Relaxed point defects in As2Te3 (P21/m)

Each is one defect in a periodic cell, named by the atoms that it adds and removes. Nearby atoms may have rearranged, and its site needn't be the most stable one. Unless it was free, the lattice is the bulk crystal's, which may come from another functional.

Sn in place of one As atom (As31SnTe48, atomic moments summing to 0.6 μB), relaxed in HSE06:
80
Lattice="4.7071 0 10.0463 9.3086 0 -10.0916 0 16.2337 0" pbc="T T T"
As 8.179 10.238 -8.314
As 8.235 14.125 -8.321
As 8.093 1.964 -8.174
As 8.085 6.187 -8.163
Te 6.982 -0.001 -6.705
Te 6.799 4.06 -6.667
Te 6.972 8.121 -6.688
Te 10.571 10.153 -6.68
Te 7.089 12.17 -6.678
Te 10.574 14.189 -6.692
Te 10.306 2.043 -6.612
Te 10.318 6.098 -6.594
Te 9.052 4.069 -3.53
Te 5.98 10.127 -3.516
Te 9.493 12.173 -3.482
Te 5.985 14.187 -3.494
Te 5.729 2.011 -3.425
Te 5.746 6.099 -3.428
Te 9.348 8.121 -3.448
Te 9.332 16.225 -3.424
As 4.874 12.148 -2.162
As 11.865 12.161 -2.192
Sn 11.616 4.066 -1.991
As 8.22 10.048 -2
As 8.198 14.284 -1.954
As 4.563 0.196 -1.759
As 11.567 0.157 -1.785
As 8.019 2.098 -1.812
As 4.584 4.05 -1.837
As 8.063 5.991 -1.834
As 4.605 7.904 -1.77
As 11.626 7.971 -1.8
Te 6.918 4.049 -0.177
Te 3.446 2.05 -0.14
Te 10.429 1.982 -0.122
Te 3.46 6.044 -0.143
Te 10.448 6.125 -0.131
Te 0.004 8.118 0.007
Te 7.022 8.12 -0.02
Te 0.007 16.227 0.007
Te 7.013 16.232 -0.037
Te 3.547 10.17 0.115
Te 10.556 10.179 0.095
Te 0.064 12.18 0.134
Te 7.089 12.177 0.115
Te 3.557 14.182 0.108
Te 10.563 14.18 0.09
As 9.402 8.334 1.715
As 9.451 16.028 1.693
As 2.393 8.344 1.778
As 5.926 10.233 1.763
As 2.402 12.17 1.824
As 9.399 12.184 1.842
As 5.971 14.091 1.762
As 2.441 16.001 1.751
As 5.782 1.974 1.971
As 5.797 6.182 1.969
As 9.138 4.084 2.104
As 2.132 4.075 2.173
Te 8.031 2.042 3.448
Te 4.688 8.139 3.395
Te 8.25 10.155 3.395
Te 4.794 12.163 3.384
Te 8.261 14.182 3.394
Te 4.693 16.219 3.394
Te 4.543 4.057 3.47
Te 8.044 6.115 3.466
Te 3.51 1.852 6.565
Te 6.91 4.064 6.63
Te 3.525 6.27 6.566
Te 3.685 10.136 6.581
Te 7.195 12.167 6.614
Te 3.693 14.188 6.579
Te 7.057 8.121 6.651
Te 7.034 16.222 6.655
As 5.935 10.058 8.129
As 5.918 14.263 8.138
As 5.799 2.084 8.259
As 5.842 6.015 8.26
Te 4.713 4.05 9.946

Sn in place of one As atom (As31SnTe48, charge -1), relaxed in HSE06:
80
Lattice="4.7071 0 10.0463 9.3086 0 -10.0916 0 16.2337 0" pbc="T T T"
Te 9.358 8.184 -9.941
As 8.226 13.987 -8.351
As 8.214 6.376 -8.298
As 8.118 10.199 -8.212
As 7.876 2.121 -7.921
Te 10.631 14.154 -6.651
Te 6.885 0.01 -6.63
Te 6.653 4.071 -6.562
Te 10.37 6.133 -6.606
Te 7.08 8.159 -6.63
Te 10.648 10.137 -6.625
Te 7.128 12.206 -6.622
Te 10.177 2.102 -6.509
Te 8.966 4.059 -3.659
Te 6.156 10.171 -3.658
Te 9.711 12.159 -3.676
Te 9.455 8.078 -3.6
Te 9.23 0.057 -3.472
Te 5.657 1.968 -3.453
Te 5.708 6.048 -3.471
Te 5.917 14.233 -3.5
As 8.47 10.2 -2.362
As 4.97 12.093 -2.229
As 11.979 12.117 -2.234
Sn 11.54 4.03 -1.971
As 7.997 2.036 -1.94
As 7.945 5.814 -1.926
As 11.527 7.869 -1.906
As 8.012 14.511 -1.858
As 4.521 0.156 -1.757
As 4.521 3.941 -1.812
As 4.513 7.796 -1.817
As 11.586 0.179 -1.749
Te 6.963 0.036 -0.17
Te 13.946 0.07 -0.159
Te 3.399 2.029 -0.157
Te 6.862 4.022 -0.216
Te 10.353 1.948 -0.105
Te 3.466 6.014 -0.14
Te 10.459 6.202 -0.117
Te 7.162 12.121 0.148
Te 3.573 14.147 0.111
Te 10.582 14.108 0.114
Te 7.072 8.187 0.177
Te 3.612 10.159 0.155
Te 10.594 10.194 0.172
Te 0.092 12.16 0.157
As 9.378 8.316 1.737
As 9.521 15.956 1.729
As 2.333 8.326 1.771
As 5.912 10.145 1.849
As 6.022 13.949 1.766
As 2.569 15.894 1.829
As 5.961 6.377 1.871
As 2.454 12.115 1.907
As 9.388 12.108 1.892
As 9.091 4.037 2.106
As 5.604 2.136 2.216
As 2.101 4.047 2.235
Te 4.813 12.206 3.445
Te 8.253 14.163 3.438
Te 4.662 16.215 3.443
Te 7.943 2.06 3.503
Te 8.12 6.124 3.462
Te 4.791 8.168 3.455
Te 8.28 10.123 3.469
Te 4.435 4.057 3.647
Te 3.9 10.219 6.448
Te 3.466 1.823 6.543
Te 3.538 6.229 6.528
Te 7.374 12.154 6.499
Te 6.945 0.025 6.64
Te 6.867 4.074 6.589
Te 7.16 8.084 6.559
Te 3.635 14.244 6.613
As 6.167 10.189 7.854
As 5.728 2.056 8.163
As 5.769 5.875 8.272
As 5.716 14.488 8.295
Te 4.692 4.042 9.961

I in place of one Te atom (As32ITe47, charge +1), relaxed in r2SCAN+rVV10:
80
Lattice="4.7071 0 10.0463 9.3086 0 -10.0916 0 16.2337 0" pbc="T T T"
Te 9.311 -0.001 -10.083
Te 9.306 8.115 -10.087
As 8.159 10.224 -8.312
As 8.197 14.149 -8.319
As 8.067 1.958 -8.154
As 8.034 6.192 -8.147
Te 10.333 2.046 -6.65
Te 10.523 10.149 -6.667
Te 7.04 12.165 -6.675
Te 10.543 14.2 -6.682
Te 6.866 4.057 -6.594
Te 10.318 6.099 -6.642
Te 6.952 8.158 -6.632
Te 6.98 16.18 -6.639
Te 9.473 12.169 -3.577
Te 9.265 4.061 -3.457
Te 9.36 8.118 -3.487
Te 5.917 10.127 -3.512
Te 5.933 14.182 -3.513
Te 9.352 16.231 -3.461
Te 5.785 2.049 -3.447
Te 5.802 6.08 -3.445
As 8.271 10.152 -2.088
As 4.817 12.146 -2.094
As 11.892 12.147 -2.086
As 8.261 14.154 -2.087
As 11.527 4.05 -1.937
As 4.556 0.165 -1.786
As 11.61 0.151 -1.786
As 8.077 2.096 -1.786
As 4.602 4.059 -1.844
As 8.112 6.01 -1.78
As 4.607 7.953 -1.798
As 11.653 7.955 -1.809
Te 3.487 2.037 -0.081
Te 10.473 2.026 -0.099
Te 6.969 4.048 -0.089
Te 3.487 6.069 -0.083
Te 10.478 6.079 -0.096
Te 13.989 4.05 -0.03
Te 6.999 8.112 0.025
Te 10.527 10.172 0.038
Te 0.03 12.182 0.048
Te 7.055 12.184 0.036
Te 10.54 14.189 0.038
Te 7.009 16.219 0.023
Te 3.526 10.153 0.056
Te 3.536 14.208 0.057
As 5.991 1.754 1.79
As 5.923 6.351 1.816
As 2.377 8.272 1.788
As 9.399 8.284 1.773
As 5.88 10.26 1.793
As 2.391 12.187 1.818
As 9.396 12.176 1.777
As 5.924 14.108 1.793
As 2.431 16.096 1.757
As 9.458 16.067 1.763
As 1.953 4.091 1.922
As 9.196 4.082 2.07
Te 8.127 1.986 3.442
Te 4.707 8.175 3.407
Te 8.217 10.161 3.414
Te 4.73 12.166 3.422
Te 8.233 14.182 3.415
Te 4.724 16.181 3.393
Te 8.113 6.143 3.453
I 4.52 4.08 3.59
Te 7.023 0.026 6.629
Te 3.46 2.022 6.639
Te 6.977 4.067 6.63
Te 3.476 6.101 6.632
Te 7.039 8.094 6.625
Te 3.642 10.118 6.571
Te 7.145 12.176 6.577
Te 3.643 14.198 6.595
As 5.926 10.073 8.138
As 5.908 14.24 8.15
As 5.838 2.069 8.277
As 5.864 6.03 8.268

I in place of one Te atom (As32ITe47, charge +1), relaxed in HSE06:
80
Lattice="4.7071 0 10.0463 9.3086 0 -10.0916 0 16.2337 0" pbc="T T T"
Te 9.32 16.174 -10.002
As 8.27 1.641 -8.276
As 8.032 10.248 -8.347
As 8.102 14.079 -8.306
As 7.86 6.075 -7.805
Te 10.312 1.993 -6.652
Te 7.026 12.131 -6.682
Te 7.052 16.095 -6.666
Te 10.182 6.014 -6.556
Te 6.893 8.219 -6.579
Te 10.635 10.198 -6.594
Te 10.639 14.191 -6.641
Te 6.684 4.093 -6.454
Te 9.486 12.168 -3.75
Te 5.999 14.248 -3.662
Te 9.329 8.137 -3.553
Te 5.895 10.158 -3.646
Te 5.718 2.09 -3.483
Te 5.674 6.097 -3.499
Te 9.419 16.189 -3.533
Te 9.204 4.112 -3.433
As 8.248 10.229 -2.372
As 4.907 12.223 -2.314
As 8.298 14.121 -2.342
As 11.511 4.062 -2.021
As 12.175 12.156 -1.97
As 4.588 4.093 -1.947
As 4.515 0.289 -1.83
As 11.496 0.261 -1.809
As 8.078 2.243 -1.754
As 8.168 6.109 -1.754
As 4.489 7.842 -1.837
As 11.691 7.906 -1.797
Te 10.416 2.074 -0.164
Te 6.928 4.073 -0.172
Te 3.424 6.026 -0.155
Te 10.418 6.093 -0.153
Te 3.453 2.081 -0.145
Te 13.948 4.03 -0.066
Te 13.956 8.016 -0.12
Te 0.038 12.156 0.005
Te 7.005 8.152 0.065
Te 3.562 10.179 0.147
Te 10.503 10.196 0.117
Te 7.089 12.211 0.096
Te 3.622 14.185 0.125
Te 10.537 14.165 0.122
Te 7.06 16.212 0.103
As 6.039 1.718 1.832
As 5.965 6.482 1.847
As 9.364 8.343 1.774
As 5.94 10.369 1.764
As 9.355 12.207 1.808
As 5.975 14.158 1.764
As 2.506 15.981 1.777
As 9.449 16.024 1.762
As 2.55 8.455 1.883
As 1.866 4.075 2.026
As 2.538 12.198 2.013
As 9.136 4.141 2.188
Te 4.74 8.242 3.44
Te 8.197 10.181 3.427
Te 8.267 14.217 3.43
Te 4.766 16.177 3.393
Te 8.113 2.032 3.479
Te 8.036 6.193 3.496
Te 4.794 12.198 3.452
I 4.314 4.077 3.61
Te 7.281 12.191 6.475
Te 7.074 0.04 6.624
Te 3.347 2.031 6.637
Te 3.397 6.101 6.606
Te 3.829 14.127 6.616
Te 6.91 4.007 6.652
Te 6.976 8.003 6.665
Te 3.722 10.083 6.651
As 6.139 14.114 7.927
As 5.865 5.911 8.301
As 5.799 9.788 8.305
As 5.835 2.129 8.389

I in place of one Te atom (As32ITe47, atomic moments summing to 0.5 μB), loosely relaxed in HSE06:
80
Lattice="4.7071 0 10.0463 9.3086 0 -10.0916 0 16.2337 0" pbc="T T T"
Te 9.357 16.141 -9.979
As 8.266 1.623 -8.268
As 8.137 10.312 -8.315
As 8.215 14.068 -8.226
As 7.83 6.074 -7.807
Te 10.321 1.996 -6.678
Te 10.164 6.016 -6.577
Te 6.863 8.2 -6.565
Te 10.627 10.188 -6.612
Te 7.115 12.122 -6.617
Te 10.642 14.216 -6.637
Te 7.049 16.126 -6.622
Te 6.68 4.077 -6.456
Te 9.698 12.251 -3.731
Te 5.876 10.094 -3.576
Te 6.161 14.184 -3.631
Te 9.414 0.05 -3.515
Te 5.721 2.098 -3.458
Te 5.658 6.1 -3.471
Te 9.22 8.034 -3.502
Te 9.187 4.083 -3.44
As 4.945 12.212 -2.279
As 11.954 12.19 -2.308
As 8.458 14.143 -2.297
As 8.065 9.926 -2.105
As 11.475 4.088 -2.037
As 4.575 4.091 -1.916
As 4.524 0.291 -1.813
As 11.486 0.32 -1.837
As 8.114 6.087 -1.757
As 4.496 7.867 -1.814
As 11.631 7.873 -1.817
As 8.061 2.248 -1.712
Te 10.414 2.103 -0.166
Te 10.4 6.069 -0.187
Te 13.925 8.03 -0.168
Te 3.453 2.069 -0.14
Te 13.939 4.03 -0.073
Te 6.893 4.056 -0.12
Te 3.398 6.032 -0.144
Te 6.995 8.159 -0.066
Te 3.556 10.216 0.14
Te 10.571 10.241 0.124
Te 7.137 12.229 0.125
Te 3.63 14.173 0.139
Te 7.064 16.209 0.106
Te 0.089 12.184 0.168
Te 10.617 14.155 0.158
As 6.051 1.711 1.826
As 5.975 6.471 1.842
As 9.431 8.41 1.774
As 5.929 10.404 1.772
As 9.364 12.228 1.799
As 2.466 15.99 1.75
As 9.488 16 1.775
As 2.544 8.449 1.867
As 2.375 12.207 1.869
As 5.937 14.16 1.854
As 1.85 4.085 1.99
As 9.108 4.134 2.213
Te 4.728 8.211 3.414
Te 8.231 10.173 3.414
Te 4.815 12.187 3.442
Te 8.311 14.228 3.445
Te 4.782 16.173 3.407
Te 8.108 2.018 3.486
Te 8.008 6.19 3.496
I 4.279 4.028 3.632
Te 3.652 10.065 6.523
Te 7.35 12.21 6.453
Te 3.87 14.158 6.486
Te 7.089 0.033 6.613
Te 3.369 2.057 6.627
Te 6.914 4.015 6.648
Te 3.376 6.1 6.584
Te 6.944 8.02 6.649
As 6.132 14.12 7.888
As 5.716 9.811 8.237
As 5.86 5.95 8.281
As 5.828 2.147 8.375

Ru in place of one As atom (As31RuTe48, charge -1), loosely relaxed in r2SCAN+rVV10:
80
Lattice="4.7071 0 10.0463 9.3086 0 -10.0916 0 16.2337 0" pbc="T T T"
Te 9.307 0.011 -10.062
Te 9.307 8.109 -10.055
Te 9.329 12.179 -10.004
As 8.205 10.187 -8.279
As 8.247 14.17 -8.292
As 8.095 1.947 -8.201
As 8.089 6.201 -8.147
Te 10.512 2.183 -6.831
Te 10.508 5.93 -6.845
Te 10.516 10.115 -6.668
Te 10.527 14.222 -6.676
Te 6.987 16.227 -6.654
Te 6.954 4.055 -6.578
Te 6.971 8.118 -6.62
Te 7.041 12.171 -6.643
Te 9.419 12.162 -3.551
Te 5.804 2.059 -3.487
Te 9.293 4.055 -3.505
Te 5.805 6.083 -3.468
Te 9.384 8.072 -3.498
Te 5.915 10.142 -3.49
Te 9.337 0.022 -3.438
Te 5.88 14.216 -3.443
As 11.773 12.131 -2.235
As 11.541 4.045 -2
As 4.77 8.139 -2.012
As 8.243 10.042 -1.977
As 4.672 16.198 -1.959
As 11.627 7.919 -1.861
As 11.577 0.191 -1.802
As 8.083 2.08 -1.829
As 4.629 4.056 -1.759
As 8.139 6.063 -1.767
As 8.156 14.355 -1.84
As 4.612 12.197 -1.687
Te 10.475 2.055 -0.115
Te 6.992 4.053 -0.074
Te 10.481 6.061 -0.12
Te 7.04 8.114 -0.086
Te 7.024 16.232 -0.077
Te 0.158 4.05 0.047
Te 3.53 10.156 0.001
Te 10.546 10.154 0.024
Te 3.541 14.198 -0.029
Te 10.543 14.202 0.031
Te 3.4 2.171 0.078
Te 3.385 5.917 0.072
Te 7.048 12.167 0.053
Ru 2.276 4.056 1.728
As 9.39 8.277 1.717
As 2.354 12.16 1.729
As 5.892 14.146 1.745
As 9.448 16.073 1.728
As 5.863 10.234 1.807
As 9.417 12.179 1.817
As 2.284 0.055 1.905
As 2.26 8.115 1.881
As 5.813 2.072 2
As 5.811 6.116 1.964
As 9.222 4.08 2.161
Te 4.423 4.063 3.261
Te 4.665 0.02 3.421
Te 4.653 8.082 3.44
Te 8.225 10.144 3.397
Te 4.746 12.168 3.388
Te 8.237 14.189 3.382
Te 8.085 2.043 3.53
Te 8.07 6.098 3.521
Te 3.64 10.107 6.518
Te 3.606 14.205 6.515
Te 3.473 2.052 6.617
Te 3.471 6.054 6.585
Te 7.076 8.144 6.594
Te 7.121 12.176 6.642
Te 7.058 16.208 6.582
Te 6.991 4.064 6.654
As 5.92 10.068 8.123
As 5.87 14.227 8.069
As 5.852 2.114 8.318
As 5.898 5.99 8.296

Ru in place of one As atom (As31RuTe48, charge +1), relaxed in r2SCAN+rVV10:
80
Lattice="4.7071 0 10.0463 9.3086 0 -10.0916 0 16.2337 0" pbc="T T T"
Te 9.308 0.005 -10.041
Te 9.312 8.104 -10.047
Te 9.328 12.176 -10.006
As 8.209 10.163 -8.274
As 8.26 14.163 -8.263
As 8.068 1.959 -8.212
As 8.052 6.153 -8.195
Te 10.502 2.158 -6.83
Te 10.489 5.942 -6.83
Te 10.506 10.141 -6.651
Te 10.515 14.193 -6.652
Te 6.98 16.225 -6.65
Te 6.91 4.056 -6.572
Te 6.963 8.097 -6.65
Te 7.047 12.152 -6.629
Te 5.809 2.045 -3.476
Te 9.311 4.051 -3.508
Te 5.81 6.076 -3.48
Te 9.381 8.081 -3.519
Te 5.91 10.119 -3.503
Te 9.405 12.174 -3.548
Te 9.342 0.007 -3.441
Te 5.888 14.224 -3.423
As 11.788 12.143 -2.256
As 11.595 4.048 -2.056
As 4.764 8.12 -2.037
As 8.246 10.045 -2
As 4.727 16.167 -1.951
As 11.608 7.941 -1.873
As 8.217 14.309 -1.851
As 11.59 0.17 -1.808
As 8.101 2.068 -1.835
As 4.649 4.025 -1.779
As 8.093 6.061 -1.775
As 4.619 12.184 -1.668
Te 7.013 -0.001 -0.072
Te 10.49 2.044 -0.115
Te 6.998 4.049 -0.089
Te 10.485 6.062 -0.102
Te 7.025 8.103 -0.086
Te 10.544 10.14 0.009
Te 3.523 10.153 0.009
Te 3.545 14.187 -0.026
Te 10.541 14.214 0.031
Te 3.408 2.178 0.111
Te 0.172 4.042 0.09
Te 3.383 5.911 0.1
Te 7.04 12.169 0.066
As 9.402 8.254 1.666
As 2.349 12.133 1.733
As 9.462 16.068 1.727
Ru 2.289 4.051 1.763
As 5.88 10.236 1.831
As 5.905 14.127 1.76
As 2.293 0.016 1.933
As 2.262 8.11 1.892
As 9.415 12.166 1.862
As 5.841 6.129 2.023
As 5.838 2.007 2.051
As 9.202 4.069 2.152
Te 4.438 4.063 3.279
Te 8.234 10.132 3.393
Te 4.76 12.155 3.4
Te 8.241 14.179 3.392
Te 4.673 -0.001 3.464
Te 8.111 6.102 3.538
Te 4.677 8.093 3.471
Te 8.091 2.035 3.56
Te 3.63 10.1 6.519
Te 3.618 14.201 6.509
Te 3.517 2.044 6.62
Te 3.499 6.073 6.564
Te 7.055 8.115 6.605
Te 7.124 12.165 6.647
Te 7.035 16.231 6.611
Te 7.004 4.057 6.653
As 5.919 10.087 8.127
As 5.883 14.206 8.076
As 5.911 2.076 8.33
As 5.931 5.992 8.324

Ru in place of one As atom (As31RuTe48, atomic moments summing to 0.8 μB), loosely relaxed in r2SCAN+rVV10:
80
Lattice="4.7071 0 10.0463 9.3086 0 -10.0916 0 16.2337 0" pbc="T T T"
Te 9.305 0.011 -10.06
Te 9.308 8.106 -10.059
Te 9.325 12.179 -10.008
As 8.201 10.179 -8.275
As 8.252 14.172 -8.279
As 8.074 1.965 -8.207
As 8.066 6.171 -8.162
Te 10.51 2.18 -6.838
Te 10.499 5.94 -6.842
Te 10.514 10.12 -6.669
Te 10.528 14.215 -6.672
Te 6.979 16.229 -6.656
Te 6.935 4.055 -6.579
Te 6.964 8.107 -6.636
Te 7.042 12.162 -6.642
Te 5.807 2.055 -3.486
Te 9.303 4.056 -3.516
Te 5.804 6.089 -3.466
Te 9.384 8.082 -3.505
Te 5.908 10.146 -3.492
Te 9.41 12.172 -3.544
Te 9.341 0.017 -3.442
Te 5.884 14.208 -3.449
As 11.782 12.137 -2.228
As 11.553 4.05 -2.014
As 4.761 8.149 -2.015
As 8.255 10.059 -1.993
As 4.7 16.18 -1.964
As 11.621 7.938 -1.855
As 11.585 0.181 -1.802
As 8.084 2.075 -1.839
As 4.628 4.055 -1.771
As 8.113 6.07 -1.774
As 8.187 14.337 -1.843
As 4.612 12.195 -1.698
Te 7.018 0.005 -0.075
Te 10.48 2.054 -0.115
Te 6.989 4.055 -0.084
Te 10.482 6.065 -0.113
Te 7.029 8.11 -0.08
Te 10.537 10.147 0.02
Te 3.528 10.157 0.002
Te 3.543 14.196 -0.03
Te 10.535 14.209 0.032
Te 3.404 2.176 0.091
Te 0.159 4.046 0.064
Te 3.395 5.923 0.075
Te 7.045 12.17 0.057
Ru 2.282 4.06 1.731
As 9.382 8.266 1.696
As 2.355 12.16 1.732
As 5.897 14.143 1.744
As 9.448 16.076 1.722
As 5.86 10.238 1.809
As 9.407 12.174 1.83
As 2.296 0.045 1.902
As 2.266 8.116 1.881
As 5.813 2.05 2.017
As 5.813 6.133 1.969
As 9.207 4.081 2.141
Te 4.433 4.069 3.263
Te 4.667 0.009 3.436
Te 4.659 8.097 3.448
Te 8.224 10.138 3.39
Te 4.747 12.169 3.388
Te 8.238 14.188 3.384
Te 8.087 2.039 3.528
Te 8.084 6.104 3.517
Te 3.635 10.11 6.528
Te 3.605 14.205 6.528
Te 3.493 2.046 6.622
Te 6.997 4.064 6.646
Te 3.487 6.072 6.588
Te 7.061 8.136 6.602
Te 7.117 12.175 6.647
Te 7.047 16.216 6.594
As 5.913 10.077 8.141
As 5.873 14.224 8.092
As 5.871 2.095 8.307
As 5.899 6 8.294

Ru in place of one As atom (As31RuTe48, charge +1), relaxed in HSE06:
80
Lattice="4.7071 0 10.0463 9.3086 0 -10.0916 0 16.2337 0" pbc="T T T"
Te 9.289 8.143 -9.968
Te 9.327 16.206 -9.987
As 8.191 1.713 -8.319
As 8.194 10.163 -8.332
As 8.323 14.132 -8.253
As 7.928 6.125 -8.052
Te 10.492 2.158 -6.871
Te 10.387 5.892 -6.864
Te 6.949 8.139 -6.66
Te 10.491 10.09 -6.685
Te 7.03 16.184 -6.672
Te 7.095 12.178 -6.598
Te 10.549 14.26 -6.625
Te 6.832 4.123 -6.429
Te 9.524 12.123 -3.674
Te 9.141 4.03 -3.596
Te 6.014 10.147 -3.555
Te 5.77 2.024 -3.48
Te 9.339 8.013 -3.537
Te 9.291 0.051 -3.434
Te 5.749 6.142 -3.433
Te 5.909 14.23 -3.344
As 11.884 12.111 -2.512
As 11.446 4.01 -2.243
As 8.298 10.024 -2.152
As 4.796 8.222 -2.134
As 4.748 16.189 -1.996
As 11.482 0.3 -1.862
As 8.053 2.11 -1.904
As 11.456 7.74 -1.949
As 8.13 14.485 -1.781
As 4.617 4.059 -1.665
As 7.976 6.072 -1.665
As 4.684 12.222 -1.466
Te 10.45 2.049 -0.191
Te 10.43 6.031 -0.164
Te 7.007 0.009 -0.107
Te 6.934 4.045 -0.131
Te 7.083 8.148 -0.13
Te 0.205 4.046 0.017
Te 3.354 5.888 0.027
Te 3.568 14.141 0.021
Te 3.387 2.226 0.07
Te 3.551 10.178 0.106
Te 10.596 10.191 0.057
Te 0.068 12.169 0.147
Te 7.05 12.169 0.126
Te 10.605 14.177 0.09
As 9.455 8.356 1.627
Ru 2.276 4.07 1.709
As 2.342 12.073 1.676
As 9.568 15.942 1.744
As 5.985 13.993 1.768
As 2.007 8.087 1.884
As 5.862 10.167 1.936
As 9.547 12.163 1.949
As 2.337 0.035 2.061
As 5.857 6.158 2.217
As 5.795 2.128 2.317
As 9.167 4.1 2.441
Te 4.357 4.156 3.338
Te 8.325 10.132 3.391
Te 4.844 12.112 3.424
Te 8.309 14.149 3.398
Te 4.653 0.09 3.569
Te 4.734 8.129 3.559
Te 8.035 2.075 3.74
Te 8.066 6.145 3.67
Te 3.684 14.173 6.309
Te 3.746 10.057 6.381
Te 3.339 6.006 6.478
Te 7.152 8.187 6.545
Te 7.101 16.169 6.531
Te 3.431 2.076 6.585
Te 7.243 12.136 6.59
Te 6.949 4.052 6.694
As 5.938 14.125 7.768
As 5.954 10.128 7.929
As 5.943 2.144 8.384
As 5.972 5.913 8.353

Ru in place of one As atom (As31RuTe48, atomic moments summing to 0.7 μB), loosely relaxed in HSE06:
80
Lattice="4.7071 0 10.0463 9.3086 0 -10.0916 0 16.2337 0" pbc="T T T"
Te 9.283 8.151 -9.986
Te 9.368 12.182 -9.956
Te 9.323 16.225 -10
As 8.201 1.732 -8.35
As 8.185 10.19 -8.331
As 8.305 14.166 -8.289
As 7.918 6.131 -8.05
Te 10.495 2.174 -6.901
Te 10.385 5.92 -6.876
Te 10.487 10.095 -6.676
Te 7.031 16.194 -6.703
Te 6.951 8.149 -6.649
Te 7.09 12.195 -6.621
Te 10.557 14.265 -6.65
Te 6.833 4.126 -6.462
Te 9.526 12.115 -3.673
Te 9.144 4.037 -3.562
Te 5.758 2.024 -3.496
Te 9.361 8.01 -3.54
Te 6.018 10.172 -3.528
Te 9.269 0.058 -3.433
Te 5.756 6.174 -3.419
Te 5.893 14.236 -3.352
As 11.887 12.104 -2.458
As 11.426 4.011 -2.182
As 8.342 10.065 -2.2
As 4.833 8.236 -2.061
As 4.702 16.195 -2.035
As 11.472 0.303 -1.869
As 8.014 2.109 -1.904
As 11.464 7.74 -1.92
As 8.091 14.485 -1.784
As 4.596 4.097 -1.672
As 7.968 6.076 -1.654
As 4.661 12.211 -1.467
Te 10.439 2.047 -0.183
Te 7.01 0.001 -0.102
Te 6.914 4.047 -0.134
Te 10.415 6.029 -0.147
Te 7.079 8.143 -0.091
Te 3.37 2.239 0.035
Te 0.179 4.061 -0.016
Te 3.352 5.909 0.004
Te 3.563 14.147 0.016
Te 3.545 10.181 0.1
Te 10.596 10.194 0.066
Te 7.066 12.166 0.11
Te 10.61 14.168 0.082
Ru 2.256 4.093 1.675
As 9.443 8.359 1.653
As 2.344 12.103 1.676
As 9.551 15.96 1.705
As 6.008 13.979 1.755
As 1.989 8.108 1.872
As 9.54 12.174 1.908
As 5.857 10.154 1.95
As 2.349 0.049 2.052
As 5.85 6.186 2.094
As 5.774 2.133 2.277
As 9.176 4.101 2.369
Te 4.354 4.171 3.291
Te 8.309 10.145 3.389
Te 4.838 12.115 3.421
Te 8.304 14.157 3.377
Te 4.762 8.122 3.524
Te 4.647 0.103 3.559
Te 8.039 6.128 3.597
Te 8.031 2.073 3.677
Te 3.757 10.068 6.425
Te 3.689 14.176 6.358
Te 3.333 6.003 6.52
Te 7.106 16.157 6.515
Te 3.396 2.086 6.587
Te 7.169 8.196 6.605
Te 7.231 12.119 6.629
Te 6.931 4.08 6.675
As 5.953 14.131 7.817
As 5.952 10.103 8.021
As 5.954 5.962 8.312
As 5.91 2.183 8.36

Ru in place of one As atom (As31RuTe48, charge -1), loosely relaxed in HSE06:
80
Lattice="4.7071 0 10.0463 9.3086 0 -10.0916 0 16.2337 0" pbc="T T T"
Te 9.277 8.141 -9.979
Te 9.322 16.228 -10.012
Te 9.369 12.181 -9.942
As 8.214 1.753 -8.35
As 8.192 10.19 -8.31
As 8.31 14.175 -8.287
As 7.949 6.151 -8.051
Te 10.484 2.177 -6.894
Te 10.401 5.912 -6.885
Te 10.479 10.103 -6.665
Te 10.565 14.264 -6.651
Te 7.037 16.213 -6.716
Te 6.954 8.149 -6.635
Te 7.088 12.204 -6.627
Te 6.837 4.115 -6.495
Te 9.523 12.112 -3.641
Te 5.74 2.01 -3.466
Te 9.113 4.044 -3.534
Te 9.351 8.013 -3.52
Te 6.012 10.17 -3.484
Te 9.26 0.068 -3.428
Te 5.763 6.168 -3.43
Te 5.898 14.235 -3.342
As 11.879 12.115 -2.445
As 11.41 4.016 -2.173
As 8.319 10.02 -2.116
As 4.823 8.213 -2.044
As 4.686 16.174 -2.008
As 11.459 0.323 -1.885
As 7.997 2.1 -1.858
As 11.472 7.735 -1.923
As 8.101 14.474 -1.789
As 4.589 4.093 -1.697
As 7.99 6.056 -1.68
As 4.669 12.184 -1.448
Te 10.429 2.062 -0.181
Te 10.415 6.027 -0.161
Te 6.911 4.055 -0.13
Te 7.094 8.16 -0.103
Te 7.027 16.221 -0.087
Te 3.36 2.239 0.005
Te 0.178 4.07 -0.03
Te 3.339 5.915 -0.004
Te 3.56 14.142 0.025
Te 3.546 10.172 0.098
Te 10.612 10.202 0.068
Te 7.076 12.168 0.106
Te 10.628 14.164 0.082
Ru 2.253 4.074 1.66
As 9.45 8.371 1.654
As 2.346 12.104 1.691
As 9.551 15.977 1.682
As 6.01 13.973 1.76
As 1.976 8.114 1.875
As 9.551 12.191 1.885
As 2.336 0.048 2.029
As 5.879 10.143 1.973
As 5.839 6.167 2.084
As 5.777 2.151 2.214
As 9.192 4.101 2.305
Te 4.357 4.171 3.283
Te 8.311 10.152 3.394
Te 4.838 12.115 3.428
Te 8.309 14.168 3.363
Te 4.651 0.121 3.522
Te 4.77 8.106 3.54
Te 8.038 2.076 3.612
Te 8.042 6.117 3.557
Te 3.756 10.089 6.426
Te 3.696 14.189 6.38
Te 3.316 5.999 6.514
Te 7.119 16.132 6.538
Te 3.331 2.085 6.558
Te 7.176 8.207 6.61
Te 6.942 4.074 6.665
Te 7.233 12.125 6.653
As 5.951 14.129 7.856
As 5.961 10.11 8.026
As 5.957 5.954 8.303
As 5.909 2.188 8.361
